Relaxed structures from a DFT study of Ag on Ir's site at the 1/2⟨110⟩ 60° dislocation in Ir (Fm-3m)

They can include metastable forms and reference structures, such as a clean host or a free molecule. Learned potentials proposed many of the starting structures, and made any amorphous part.

The defect in the dipole's cell (AgIr629), relaxed in PBEsol with the first 429 atoms held:
630
Lattice="41.2196 0 -0.6772 1.2199 26.5685 0.7014 0 0 8.1259" pbc="T T T"
Ir 34.02 0.874 -0.262
Ir 29.19 1.041 -0.292
Ir 24.336 1.26 -0.314
Ir 38.848 0.854 -0.192
Ir 35.643 3.057 -0.193
Ir 30.854 3.17 -0.224
Ir 26.027 3.374 -0.24
Ir 32.51 5.323 -0.163
Ir 27.737 5.492 -0.171
Ir 22.82 5.698 -0.175
Ir 40.429 3.069 -0.131
Ir 37.247 5.254 -0.142
Ir 34.148 7.5 -0.118
Ir 38.822 7.468 -0.115
Ir 29.502 7.641 -0.119
Ir 24.94 7.872 -0.109
Ir 20.484 8.04 -0.073
Ir 35.735 9.694 -0.085
Ir 40.367 9.702 -0.11
Ir 31.114 9.81 -0.072
Ir 26.536 10.019 -0.053
Ir 37.292 11.902 -0.063
Ir 38.824 14.131 -0.053
Ir 40.341 16.377 -0.074
Ir 41.806 18.627 -0.056
Ir 16.011 7.983 0.024
Ir 32.693 11.983 -0.032
Ir 28.119 12.183 -0.007
Ir 34.266 14.157 0.003
Ir 29.71 14.351 0.036
Ir 35.823 16.353 0.028
Ir 31.289 16.51 0.081
Ir 37.31 18.581 0.092
Ir 32.864 18.65 0.14
Ir 28.342 18.902 0.157
Ir 35.217 20.875 0.216
Ir 30.177 21.048 0.21
Ir 11.497 7.925 0.259
Ir 40.238 20.882 0.269
Ir 36.831 23.016 0.337
Ir 31.897 23.159 0.285
Ir 27.056 23.379 0.269
Ir 28.732 25.497 0.338
Ir 8.376 9.992 0.387
Ir 5.27 12.09 0.448
Ir 6.76 14.384 0.36
Ir 3.665 16.476 0.445
Ir 38.463 25.213 0.425
Ir 33.594 25.281 0.363
Ir 2.274 7.549 0.544
Ir 6.922 7.704 0.468
Ir 3.773 9.811 0.503
Ir 2.172 14.21 0.516
Ir 41.779 23.073 0.463
Ir 2.463 0.949 0.604
Ir 3.997 3.19 0.607
Ir 0.762 5.301 0.563
Ir 5.506 5.436 0.586
Ir 0.671 11.952 0.553
Ir 7.292 1.122 0.678
Ir 8.803 3.365 0.669
Ir 10.305 5.602 0.677
Ir 13.699 3.519 0.879
Ir 21.9 1.357 1.022
Ir 18.641 3.585 1.041
Ir 36.431 0.846 1.119
Ir 31.609 0.943 1.074
Ir 26.766 1.15 1.052
Ir 33.252 3.097 1.143
Ir 28.447 3.265 1.122
Ir 23.597 3.489 1.104
Ir 15.245 5.711 1.092
Ir 38.034 3.048 1.187
Ir 34.88 5.274 1.2
Ir 39.614 5.263 1.228
Ir 30.131 5.398 1.186
Ir 25.317 5.599 1.183
Ir 20.22 5.746 1.175
Ir 36.484 7.469 1.239
Ir 41.159 7.496 1.235
Ir 31.819 7.558 1.235
Ir 27.206 7.746 1.238
Ir 18.258 8.008 1.315
Ir 22.705 7.995 1.259
Ir 33.421 9.737 1.276
Ir 38.051 9.682 1.26
Ir 28.818 9.905 1.289
Ir 24.265 10.141 1.319
Ir 34.992 11.925 1.309
Ir 39.591 11.913 1.266
Ir 30.401 12.073 1.334
Ir 36.546 14.123 1.334
Ir 41.104 14.159 1.255
Ir 38.084 16.353 1.338
Ir 3.972 20.985 1.343
Ir 2.131 25.277 1.271
Ir 25.842 12.299 1.363
Ir 31.987 14.239 1.375
Ir 27.432 14.466 1.405
Ir 33.558 16.403 1.414
Ir 39.549 18.618 1.397
Ir 5.482 23.209 1.39
Ir 6.988 25.452 1.382
Ir 13.752 7.978 1.495
Ir 29.015 16.632 1.451
Ir 35.088 18.574 1.476
Ir 30.62 18.785 1.506
Ir 32.638 20.94 1.566
Ir 37.769 20.859 1.583
Ir 27.77 21.151 1.564
Ir 29.471 23.274 1.63
Ir 9.222 7.81 1.74
Ir 10.664 10.097 1.656
Ir 7.565 12.187 1.735
Ir 5.95 16.577 1.71
Ir 39.316 23.04 1.737
Ir 34.341 23.053 1.656
Ir 36.027 25.218 1.743
Ir 31.159 25.386 1.703
Ir 26.309 25.604 1.682
Ir 6.079 9.893 1.807
Ir 4.466 14.286 1.794
Ir 40.907 25.24 1.843
Ir 0.049 0.886 1.904
Ir 1.602 3.119 1.934
Ir 3.131 5.362 1.928
Ir 4.603 7.618 1.871
Ir 1.461 9.747 1.895
Ir 2.972 12.011 1.86
Ir 1.386 16.41 1.887
Ir 2.84 18.652 1.851
Ir 4.875 1.031 1.997
Ir 6.399 3.274 1.99
Ir 7.892 5.521 1.958
Ir 11.224 3.461 2.081
Ir 16.165 3.555 2.34
Ir 12.782 5.647 2.277
Ir 34.02 0.874 2.447
Ir 29.19 1.041 2.416
Ir 24.336 1.26 2.395
Ir 21.138 3.581 2.435
Ir 1.477 20.935 2.418
Ir 38.848 0.854 2.517
Ir 35.643 3.057 2.515
Ir 30.854 3.17 2.485
Ir 26.027 3.374 2.469
Ir 32.51 5.323 2.546
Ir 27.737 5.492 2.538
Ir 17.706 5.741 2.507
Ir 22.82 5.698 2.534
Ir 40.429 3.069 2.577
Ir 37.247 5.254 2.567
Ir 34.148 7.5 2.59
Ir 38.822 7.468 2.594
Ir 29.502 7.641 2.589
Ir 24.94 7.872 2.6
Ir 20.484 8.04 2.636
Ir 35.735 9.694 2.624
Ir 40.367 9.702 2.598
Ir 31.114 9.81 2.636
Ir 37.292 11.902 2.645
Ir 40.341 16.377 2.635
Ir 16.011 7.983 2.732
Ir 26.536 10.019 2.656
Ir 32.693 11.983 2.677
Ir 28.119 12.183 2.702
Ir 38.824 14.131 2.655
Ir 34.266 14.157 2.712
Ir 29.71 14.351 2.745
Ir 35.823 16.353 2.737
Ir 41.806 18.627 2.653
Ir 3.046 23.114 2.665
Ir 4.559 25.355 2.693
Ir 31.289 16.51 2.79
Ir 37.31 18.581 2.8
Ir 32.864 18.65 2.849
Ir 28.342 18.902 2.866
Ir 35.217 20.875 2.925
Ir 30.177 21.048 2.919
Ir 11.497 7.925 2.968
Ir 40.238 20.882 2.977
Ir 36.831 23.016 3.045
Ir 31.897 23.159 2.993
Ir 27.056 23.379 2.977
Ir 28.732 25.497 3.046
Ir 8.376 9.992 3.096
Ir 6.76 14.384 3.069
Ir 5.106 18.754 3.079
Ir 38.463 25.213 3.134
Ir 33.594 25.281 3.072
Ir 6.922 7.704 3.177
Ir 3.773 9.811 3.212
Ir 5.27 12.09 3.156
Ir 2.172 14.21 3.225
Ir 3.665 16.476 3.154
Ir 41.779 23.073 3.171
Ir 2.463 0.949 3.312
Ir 3.997 3.19 3.316
Ir 0.762 5.301 3.272
Ir 5.506 5.436 3.295
Ir 2.274 7.549 3.253
Ir 0.671 11.952 3.262
Ir 7.292 1.122 3.386
Ir 8.803 3.365 3.377
Ir 10.305 5.602 3.386
Ir 13.699 3.519 3.587
Ir 21.9 1.357 3.731
Ir 18.641 3.585 3.749
Ir 36.431 0.846 3.828
Ir 31.609 0.943 3.783
Ir 26.766 1.15 3.761
Ir 28.447 3.265 3.831
Ir 23.597 3.489 3.813
Ir 15.245 5.711 3.801
Ir 38.034 3.048 3.895
Ir 33.252 3.097 3.852
Ir 34.88 5.274 3.908
Ir 39.614 5.263 3.937
Ir 30.131 5.398 3.894
Ir 25.317 5.599 3.892
Ir 20.22 5.746 3.883
Ir 36.484 7.469 3.947
Ir 41.159 7.496 3.944
Ir 31.819 7.558 3.943
Ir 27.206 7.746 3.947
Ir 18.258 8.008 4.023
Ir 22.705 7.995 3.968
Ir 33.421 9.737 3.985
Ir 38.051 9.682 3.968
Ir 28.818 9.905 3.998
Ir 24.265 10.141 4.028
Ir 34.992 11.925 4.018
Ir 39.591 11.913 3.974
Ir 30.401 12.073 4.043
Ir 36.546 14.123 4.043
Ir 41.104 14.159 3.963
Ir 38.084 16.353 4.047
Ir 2.131 25.277 3.98
Ir 25.842 12.299 4.071
Ir 31.987 14.239 4.084
Ir 27.432 14.466 4.114
Ir 33.558 16.403 4.122
Ir 39.549 18.618 4.106
Ir 3.972 20.985 4.051
Ir 5.482 23.209 4.098
Ir 6.988 25.452 4.091
Ir 13.752 7.978 4.203
Ir 29.015 16.632 4.16
Ir 35.088 18.574 4.184
Ir 30.62 18.785 4.215
Ir 32.638 20.94 4.275
Ir 37.769 20.859 4.292
Ir 27.77 21.151 4.273
Ir 29.471 23.274 4.339
Ir 9.222 7.81 4.449
Ir 10.664 10.097 4.365
Ir 7.565 12.187 4.444
Ir 5.95 16.577 4.419
Ir 39.316 23.04 4.446
Ir 34.341 23.053 4.365
Ir 31.159 25.386 4.411
Ir 26.309 25.604 4.39
Ir 6.079 9.893 4.516
Ir 4.466 14.286 4.503
Ir 36.027 25.218 4.452
Ir 0.049 0.886 4.613
Ir 1.602 3.119 4.642
Ir 3.131 5.362 4.637
Ir 4.603 7.618 4.579
Ir 1.461 9.747 4.604
Ir 2.972 12.011 4.569
Ir 1.386 16.41 4.595
Ir 2.84 18.652 4.56
Ir 40.907 25.24 4.552
Ir 4.875 1.031 4.705
Ir 6.399 3.274 4.699
Ir 7.892 5.521 4.667
Ir 11.224 3.461 4.79
Ir 16.165 3.555 5.048
Ir 12.782 5.647 4.985
Ir 29.19 1.041 5.125
Ir 24.336 1.26 5.103
Ir 21.138 3.581 5.144
Ir 1.477 20.935 5.127
Ir 34.02 0.874 5.156
Ir 38.848 0.854 5.226
Ir 35.643 3.057 5.224
Ir 30.854 3.17 5.194
Ir 26.027 3.374 5.178
Ir 27.737 5.492 5.246
Ir 17.706 5.741 5.216
Ir 22.82 5.698 5.243
Ir 40.429 3.069 5.286
Ir 32.51 5.323 5.254
Ir 37.247 5.254 5.275
Ir 34.148 7.5 5.299
Ir 38.822 7.468 5.302
Ir 29.502 7.641 5.298
Ir 24.94 7.872 5.308
Ir 20.484 8.04 5.344
Ir 35.735 9.694 5.333
Ir 40.367 9.702 5.307
Ir 31.114 9.81 5.345
Ir 40.341 16.377 5.343
Ir 16.011 7.983 5.441
Ir 26.536 10.019 5.365
Ir 37.292 11.902 5.354
Ir 32.693 11.983 5.385
Ir 28.119 12.183 5.411
Ir 38.824 14.131 5.364
Ir 34.266 14.157 5.42
Ir 35.823 16.353 5.446
Ir 41.806 18.627 5.361
Ir 3.046 23.114 5.374
Ir 4.559 25.355 5.402
Ir 29.71 14.351 5.454
Ir 31.289 16.51 5.499
Ir 37.31 18.581 5.509
Ir 32.864 18.65 5.557
Ir 28.342 18.902 5.574
Ir 35.217 20.875 5.634
Ir 30.177 21.048 5.628
Ir 11.497 7.925 5.676
Ir 40.238 20.882 5.686
Ir 31.897 23.159 5.702
Ir 27.056 23.379 5.686
Ir 8.376 9.992 5.804
Ir 6.76 14.384 5.778
Ir 5.106 18.754 5.788
Ir 36.831 23.016 5.754
Ir 38.463 25.213 5.842
Ir 33.594 25.281 5.78
Ir 28.732 25.497 5.755
Ir 6.922 7.704 5.885
Ir 3.773 9.811 5.921
Ir 5.27 12.09 5.865
Ir 2.172 14.21 5.933
Ir 3.665 16.476 5.862
Ir 41.779 23.073 5.88
Ir 2.463 0.949 6.021
Ir 3.997 3.19 6.024
Ir 0.762 5.301 5.981
Ir 5.506 5.436 6.003
Ir 2.274 7.549 5.961
Ir 0.671 11.952 5.971
Ir 7.292 1.122 6.095
Ir 8.803 3.365 6.086
Ir 10.305 5.602 6.094
Ir 13.699 3.519 6.296
Ir 21.9 1.357 6.439
Ir 36.431 0.846 6.537
Ir 31.609 0.943 6.492
Ir 26.766 1.15 6.47
Ir 28.447 3.265 6.539
Ir 23.597 3.489 6.521
Ir 18.641 3.585 6.458
Ir 15.245 5.711 6.509
Ir 38.034 3.048 6.604
Ir 33.252 3.097 6.561
Ir 34.88 5.274 6.617
Ir 39.614 5.263 6.645
Ir 30.131 5.398 6.603
Ir 25.317 5.599 6.6
Ir 20.22 5.746 6.592
Ir 36.484 7.469 6.656
Ir 41.159 7.496 6.652
Ir 31.819 7.558 6.652
Ir 27.206 7.746 6.655
Ir 18.258 8.008 6.732
Ir 22.705 7.995 6.677
Ir 33.421 9.737 6.694
Ir 38.051 9.682 6.677
Ir 28.818 9.905 6.707
Ir 24.265 10.141 6.737
Ir 34.992 11.925 6.726
Ir 39.591 11.913 6.683
Ir 41.104 14.159 6.672
Ir 2.131 25.277 6.689
Ir 30.401 12.073 6.752
Ir 25.842 12.299 6.78
Ir 36.546 14.123 6.752
Ir 31.987 14.239 6.792
Ir 27.432 14.466 6.823
Ir 33.558 16.403 6.831
Ir 38.084 16.353 6.755
Ir 39.549 18.618 6.814
Ir 3.972 20.985 6.76
Ir 5.482 23.209 6.807
Ir 6.988 25.452 6.799
Ir 13.752 7.978 6.912
Ir 29.015 16.632 6.869
Ir 35.088 18.574 6.893
Ir 30.62 18.785 6.923
Ir 32.638 20.94 6.983
Ir 37.769 20.859 7.001
Ir 27.77 21.151 6.981
Ir 29.471 23.274 7.048
Ir 10.664 10.097 7.074
Ir 5.95 16.577 7.128
Ir 34.341 23.053 7.074
Ir 31.159 25.386 7.12
Ir 26.309 25.604 7.099
Ir 9.222 7.81 7.158
Ir 6.079 9.893 7.224
Ir 7.565 12.187 7.153
Ir 4.466 14.286 7.211
Ir 39.316 23.04 7.155
Ir 36.027 25.218 7.16
Ir 0.049 0.886 7.322
Ir 3.131 5.362 7.346
Ir 4.603 7.618 7.288
Ir 1.461 9.747 7.313
Ir 2.972 12.011 7.277
Ir 1.386 16.41 7.304
Ir 2.84 18.652 7.269
Ir 40.907 25.24 7.261
Ir 4.875 1.031 7.414
Ir 1.602 3.119 7.351
Ir 6.399 3.274 7.407
Ir 7.892 5.521 7.376
Ir 11.224 3.461 7.498
Ir 12.782 5.647 7.694
Ir 16.165 3.555 7.757
Ir 1.477 20.935 7.836
Ir 21.138 3.581 7.852
Ir 17.706 5.741 7.925
Ir 3.046 23.114 8.083
Ir 4.559 25.355 8.11
Ir 5.106 18.754 8.497
Ir 21.997 10.23 -0.011
Ir 23.564 12.402 0.024
Ir 17.476 10.244 0.074
Ir 19.003 12.495 0.07
Ir 25.146 14.57 0.064
Ir 15.951 14.681 0.139
Ir 20.554 14.693 0.09
Ir 26.727 16.74 0.108
Ir 22.122 16.886 0.119
Ir 12.946 10.177 0.213
Ir 14.444 12.431 0.158
Ir 11.351 14.569 0.23
Ir 23.706 19.074 0.159
Ir 25.384 21.239 0.206
Ir 9.858 12.287 0.304
Ir 23.893 25.695 0.314
Ir 12.143 1.306 0.775
Ir 17.028 1.387 0.949
Ir 19.734 10.257 1.378
Ir 21.285 12.466 1.397
Ir 22.851 14.649 1.431
Ir 15.216 10.218 1.49
Ir 16.725 12.462 1.461
Ir 13.651 14.634 1.533
Ir 18.253 14.699 1.464
Ir 24.429 16.827 1.468
Ir 15.173 16.897 1.521
Ir 19.805 16.92 1.479
Ir 12.032 19.035 1.537
Ir 26.039 19 1.513
Ir 16.708 19.13 1.477
Ir 21.388 19.122 1.511
Ir 8.786 21.141 1.481
Ir 13.535 21.287 1.504
Ir 18.267 21.348 1.541
Ir 10.29 23.388 1.457
Ir 15.077 23.528 1.515
Ir 11.819 25.631 1.455
Ir 12.153 12.371 1.579
Ir 9.053 14.483 1.645
Ir 10.542 16.766 1.584
Ir 7.396 18.868 1.627
Ir 23.011 21.308 1.554
Ir 24.653 23.468 1.613
Ir 19.868 23.559 1.579
Ir 16.652 25.747 1.565
Ir 21.484 25.75 1.647
Ir 9.718 1.218 2.072
Ir 14.583 1.354 2.224
Ir 19.47 1.398 2.348
Ir 21.997 10.229 2.698
Ir 23.564 12.403 2.733
Ir 17.475 10.244 2.782
Ir 19.006 12.48 2.777
Ir 25.146 14.57 2.772
Ir 15.952 14.677 2.846
Ir 20.552 14.695 2.8
Ir 26.728 16.74 2.816
Ir 17.495 16.886 2.829
Ir 22.119 16.889 2.829
Ir 19.08 19.142 2.845
Ir 6.394 21.055 2.808
Ir 11.164 21.221 2.849
Ir 7.887 23.302 2.78
Ir 12.686 23.465 2.838
Ir 9.406 25.545 2.772
Ir 12.945 10.177 2.922
Ir 14.443 12.428 2.866
Ir 11.348 14.568 2.938
Ir 12.852 16.837 2.895
Ir 9.706 18.96 2.923
Ir 14.338 19.091 2.857
Ir 23.72 19.074 2.867
Ir 25.383 21.24 2.915
Ir 20.643 21.346 2.898
Ir 15.892 21.367 2.853
Ir 17.475 23.558 2.904
Ir 14.23 25.705 2.856
Ir 9.859 12.286 3.013
Ir 8.242 16.68 2.994
Ir 22.262 23.531 2.953
Ir 23.893 25.696 3.023
Ir 19.071 25.765 2.97
Ir 12.145 1.304 3.484
Ir 17.028 1.386 3.657
Ir 19.733 10.258 4.088
Ir 21.284 12.469 4.106
Ir 22.852 14.649 4.139
Ir 15.216 10.218 4.199
Ir 16.726 12.465 4.17
Ir 13.649 14.631 4.242
Ir 18.251 14.701 4.174
Ir 24.428 16.827 4.177
Ir 15.151 16.856 4.221
Ir 19.793 16.929 4.191
Ir 12.034 19.034 4.243
Ir 26.037 19 4.222
Ag 16.709 19.137 4.217
Ir 21.386 19.123 4.22
Ir 8.788 21.142 4.19
Ir 13.548 21.279 4.214
Ir 18.302 21.389 4.242
Ir 10.289 23.389 4.165
Ir 15.08 23.527 4.223
Ir 11.82 25.63 4.163
Ir 12.156 12.377 4.287
Ir 10.544 16.768 4.292
Ir 7.397 18.868 4.335
Ir 23.008 21.307 4.263
Ir 24.653 23.468 4.322
Ir 19.873 23.563 4.289
Ir 16.652 25.745 4.274
Ir 9.053 14.483 4.354
Ir 21.478 25.745 4.355
Ir 9.718 1.218 4.78
Ir 14.583 1.354 4.934
Ir 19.47 1.398 5.056
Ir 21.998 10.229 5.406
Ir 23.564 12.403 5.441
Ir 17.475 10.244 5.492
Ir 19.006 12.479 5.486
Ir 25.146 14.57 5.481
Ir 20.551 14.694 5.507
Ir 26.728 16.74 5.525
Ir 22.118 16.888 5.536
Ir 6.394 21.055 5.516
Ir 7.887 23.301 5.489
Ir 12.686 23.465 5.546
Ir 9.407 25.544 5.481
Ir 12.945 10.178 5.63
Ir 14.443 12.427 5.577
Ir 11.349 14.568 5.648
Ir 15.952 14.676 5.558
Ir 12.853 16.837 5.606
Ir 17.493 16.888 5.569
Ir 9.706 18.96 5.632
Ir 14.337 19.091 5.598
Ir 19.078 19.145 5.588
Ir 23.72 19.074 5.576
Ir 11.165 21.221 5.557
Ir 25.383 21.24 5.624
Ir 20.643 21.347 5.609
Ir 15.893 21.367 5.596
Ir 17.476 23.559 5.614
Ir 14.231 25.705 5.566
Ir 9.858 12.286 5.721
Ir 8.243 16.679 5.703
Ir 22.262 23.532 5.664
Ir 23.893 25.696 5.731
Ir 19.071 25.766 5.68
Ir 12.144 1.306 6.192
Ir 17.028 1.387 6.366
Ir 19.733 10.257 6.797
Ir 21.284 12.467 6.815
Ir 22.851 14.649 6.847
Ir 15.216 10.218 6.907
Ir 16.726 12.461 6.879
Ir 18.252 14.699 6.881
Ir 24.429 16.827 6.885
Ir 15.174 16.897 6.921
Ir 19.804 16.921 6.9
Ir 26.038 19 6.931
Ir 21.388 19.122 6.926
Ir 8.786 21.142 6.898
Ir 13.535 21.288 6.924
Ir 18.267 21.348 6.94
Ir 10.291 23.388 6.873
Ir 15.078 23.528 6.93
Ir 11.819 25.631 6.871
Ir 12.153 12.371 6.997
Ir 13.651 14.634 6.951
Ir 10.543 16.766 7.002
Ir 7.396 18.869 7.044
Ir 12.032 19.035 6.952
Ir 16.706 19.133 6.959
Ir 23.011 21.308 6.972
Ir 24.653 23.468 7.03
Ir 19.868 23.559 6.998
Ir 16.653 25.747 6.983
Ir 9.054 14.484 7.062
Ir 21.484 25.75 7.065
Ir 9.719 1.217 7.489
Ir 14.58 1.355 7.642
Ir 19.469 1.398 7.765
Ir 6.396 21.055 8.225
Ir 7.887 23.302 8.198
Ir 9.406 25.545 8.19
Ir 12.856 16.837 8.314
Ir 17.488 16.919 8.264
Ir 9.72 18.96 8.339
Ir 14.368 19.095 8.29
Ir 19.048 19.141 8.281
Ir 11.161 21.223 8.266
Ir 15.902 21.336 8.288
Ir 20.64 21.346 8.317
Ir 12.682 23.467 8.254
Ir 17.477 23.556 8.323
Ir 14.238 25.692 8.276
Ir 8.242 16.681 8.411
Ir 22.258 23.53 8.371
Ir 19.07 25.763 8.387

The host alone in the perfect supercell (Ir243), relaxed in PBEsol:
243
Lattice="21.1117 0 1.3543 11.7287 19.9043 1.3543 0 0 8.1259" pbc="T T T"
Ir 0 0 0
Ir 2.346 0 1.354
Ir 7.037 0 1.354
Ir 11.729 0 1.354
Ir 16.42 0 1.354
Ir 3.91 2.212 1.354
Ir 8.601 2.212 1.354
Ir 13.293 2.212 1.354
Ir 17.984 2.212 1.354
Ir 5.473 4.423 1.354
Ir 10.165 4.423 1.354
Ir 14.856 4.423 1.354
Ir 7.037 6.635 1.354
Ir 11.729 6.635 1.354
Ir 16.42 6.635 1.354
Ir 8.601 8.846 1.354
Ir 13.293 8.846 1.354
Ir 10.165 11.058 1.354
Ir 14.856 11.058 1.354
Ir 11.729 13.27 1.354
Ir 13.293 15.481 1.354
Ir 0 0 2.709
Ir 4.691 0 2.709
Ir 9.383 0 2.709
Ir 14.074 0 2.709
Ir 18.766 0 2.709
Ir 1.564 2.212 2.709
Ir 6.255 2.212 2.709
Ir 10.947 2.212 2.709
Ir 15.638 2.212 2.709
Ir 20.33 2.212 2.709
Ir 3.128 4.423 2.709
Ir 7.819 4.423 2.709
Ir 12.511 4.423 2.709
Ir 17.202 4.423 2.709
Ir 21.894 4.423 2.709
Ir 4.691 6.635 2.709
Ir 9.383 6.635 2.709
Ir 14.075 6.635 2.709
Ir 18.766 6.635 2.709
Ir 23.457 6.635 2.709
Ir 6.255 8.846 2.709
Ir 10.947 8.846 2.709
Ir 15.638 8.846 2.709
Ir 20.33 8.846 2.709
Ir 25.021 8.846 2.709
Ir 7.819 11.058 2.709
Ir 12.511 11.058 2.709
Ir 17.202 11.058 2.709
Ir 21.894 11.058 2.709
Ir 26.585 11.058 2.709
Ir 9.383 13.27 2.709
Ir 14.075 13.27 2.709
Ir 18.766 13.27 2.709
Ir 23.457 13.27 2.709
Ir 28.149 13.27 2.709
Ir 10.947 15.481 2.709
Ir 15.638 15.481 2.709
Ir 20.33 15.481 2.709
Ir 25.021 15.481 2.709
Ir 29.713 15.481 2.709
Ir 12.511 17.693 2.709
Ir 17.202 17.693 2.709
Ir 21.894 17.693 2.709
Ir 26.585 17.693 2.709
Ir 31.277 17.693 2.709
Ir 2.346 0 4.063
Ir 7.037 0 4.063
Ir 11.729 0 4.063
Ir 16.42 0 4.063
Ir 3.91 2.212 4.063
Ir 8.601 2.212 4.063
Ir 13.293 2.212 4.063
Ir 17.984 2.212 4.063
Ir 5.473 4.423 4.063
Ir 10.165 4.423 4.063
Ir 14.856 4.423 4.063
Ir 19.548 4.423 4.063
Ir 7.037 6.635 4.063
Ir 11.729 6.635 4.063
Ir 16.42 6.635 4.063
Ir 21.112 6.635 4.063
Ir 8.601 8.846 4.063
Ir 13.293 8.846 4.063
Ir 17.984 8.846 4.063
Ir 22.675 8.846 4.063
Ir 10.165 11.058 4.063
Ir 14.856 11.058 4.063
Ir 19.548 11.058 4.063
Ir 24.239 11.058 4.063
Ir 11.729 13.27 4.063
Ir 16.42 13.27 4.063
Ir 21.112 13.27 4.063
Ir 25.803 13.27 4.063
Ir 13.293 15.481 4.063
Ir 17.984 15.481 4.063
Ir 22.675 15.481 4.063
Ir 27.367 15.481 4.063
Ir 14.856 17.693 4.063
Ir 19.548 17.693 4.063
Ir 24.239 17.693 4.063
Ir 28.931 17.693 4.063
Ir 0 0 5.417
Ir 4.691 0 5.417
Ir 9.383 0 5.417
Ir 14.074 0 5.417
Ir 18.766 0 5.417
Ir 1.564 2.212 5.417
Ir 6.255 2.212 5.417
Ir 10.947 2.212 5.417
Ir 15.638 2.212 5.417
Ir 20.33 2.212 5.417
Ir 3.128 4.423 5.417
Ir 7.819 4.423 5.417
Ir 12.511 4.423 5.417
Ir 17.202 4.423 5.417
Ir 21.894 4.423 5.417
Ir 4.691 6.635 5.417
Ir 9.383 6.635 5.417
Ir 14.075 6.635 5.417
Ir 18.766 6.635 5.417
Ir 23.457 6.635 5.417
Ir 6.255 8.846 5.417
Ir 10.947 8.846 5.417
Ir 15.638 8.846 5.417
Ir 20.33 8.846 5.417
Ir 25.021 8.846 5.417
Ir 7.819 11.058 5.417
Ir 12.511 11.058 5.417
Ir 17.202 11.058 5.417
Ir 21.894 11.058 5.417
Ir 26.585 11.058 5.417
Ir 9.383 13.27 5.417
Ir 14.075 13.27 5.417
Ir 18.766 13.27 5.417
Ir 23.457 13.27 5.417
Ir 28.149 13.27 5.417
Ir 10.947 15.481 5.417
Ir 15.638 15.481 5.417
Ir 20.33 15.481 5.417
Ir 25.021 15.481 5.417
Ir 29.713 15.481 5.417
Ir 12.511 17.693 5.417
Ir 17.202 17.693 5.417
Ir 21.894 17.693 5.417
Ir 26.585 17.693 5.417
Ir 31.277 17.693 5.417
Ir 2.346 0 6.772
Ir 7.037 0 6.772
Ir 11.729 0 6.772
Ir 16.42 0 6.772
Ir 3.91 2.212 6.772
Ir 8.601 2.212 6.772
Ir 13.293 2.212 6.772
Ir 17.984 2.212 6.772
Ir 5.473 4.423 6.772
Ir 10.165 4.423 6.772
Ir 14.856 4.423 6.772
Ir 19.548 4.423 6.772
Ir 7.037 6.635 6.772
Ir 11.729 6.635 6.772
Ir 16.42 6.635 6.772
Ir 21.112 6.635 6.772
Ir 8.601 8.846 6.772
Ir 13.293 8.846 6.772
Ir 17.984 8.846 6.772
Ir 22.675 8.846 6.772
Ir 10.165 11.058 6.772
Ir 14.856 11.058 6.772
Ir 19.548 11.058 6.772
Ir 24.239 11.058 6.772
Ir 11.729 13.27 6.772
Ir 16.42 13.27 6.772
Ir 21.112 13.27 6.772
Ir 25.803 13.27 6.772
Ir 13.293 15.481 6.772
Ir 17.984 15.481 6.772
Ir 22.675 15.481 6.772
Ir 27.367 15.481 6.772
Ir 14.856 17.693 6.772
Ir 19.548 17.693 6.772
Ir 24.239 17.693 6.772
Ir 28.931 17.693 6.772
Ir 4.691 0 8.126
Ir 9.383 0 8.126
Ir 14.074 0 8.126
Ir 18.766 0 8.126
Ir 1.564 2.212 8.126
Ir 6.255 2.212 8.126
Ir 10.947 2.212 8.126
Ir 15.638 2.212 8.126
Ir 20.33 2.212 8.126
Ir 3.128 4.423 8.126
Ir 7.819 4.423 8.126
Ir 12.511 4.423 8.126
Ir 17.202 4.423 8.126
Ir 21.894 4.423 8.126
Ir 4.691 6.635 8.126
Ir 9.383 6.635 8.126
Ir 14.075 6.635 8.126
Ir 18.766 6.635 8.126
Ir 23.457 6.635 8.126
Ir 6.255 8.846 8.126
Ir 10.947 8.846 8.126
Ir 15.638 8.846 8.126
Ir 20.33 8.846 8.126
Ir 25.021 8.846 8.126
Ir 7.819 11.058 8.126
Ir 12.511 11.058 8.126
Ir 17.202 11.058 8.126
Ir 21.894 11.058 8.126
Ir 26.585 11.058 8.126
Ir 9.383 13.27 8.126
Ir 14.075 13.27 8.126
Ir 18.766 13.27 8.126
Ir 23.457 13.27 8.126
Ir 28.149 13.27 8.126
Ir 10.947 15.481 8.126
Ir 15.638 15.481 8.126
Ir 20.33 15.481 8.126
Ir 25.021 15.481 8.126
Ir 29.713 15.481 8.126
Ir 12.511 17.693 8.126
Ir 17.202 17.693 8.126
Ir 21.894 17.693 8.126
Ir 26.585 17.693 8.126
Ir 31.277 17.693 8.126
Ir 19.548 4.423 9.48
Ir 21.112 6.635 9.48
Ir 17.984 8.846 9.48
Ir 22.675 8.846 9.48
Ir 19.548 11.058 9.48
Ir 24.239 11.058 9.48
Ir 16.42 13.27 9.48
Ir 21.112 13.27 9.48
Ir 25.803 13.27 9.48
Ir 17.984 15.481 9.48
Ir 22.675 15.481 9.48
Ir 27.367 15.481 9.48
Ir 14.856 17.693 9.48
Ir 19.548 17.693 9.48
Ir 24.239 17.693 9.48
Ir 28.931 17.693 9.48
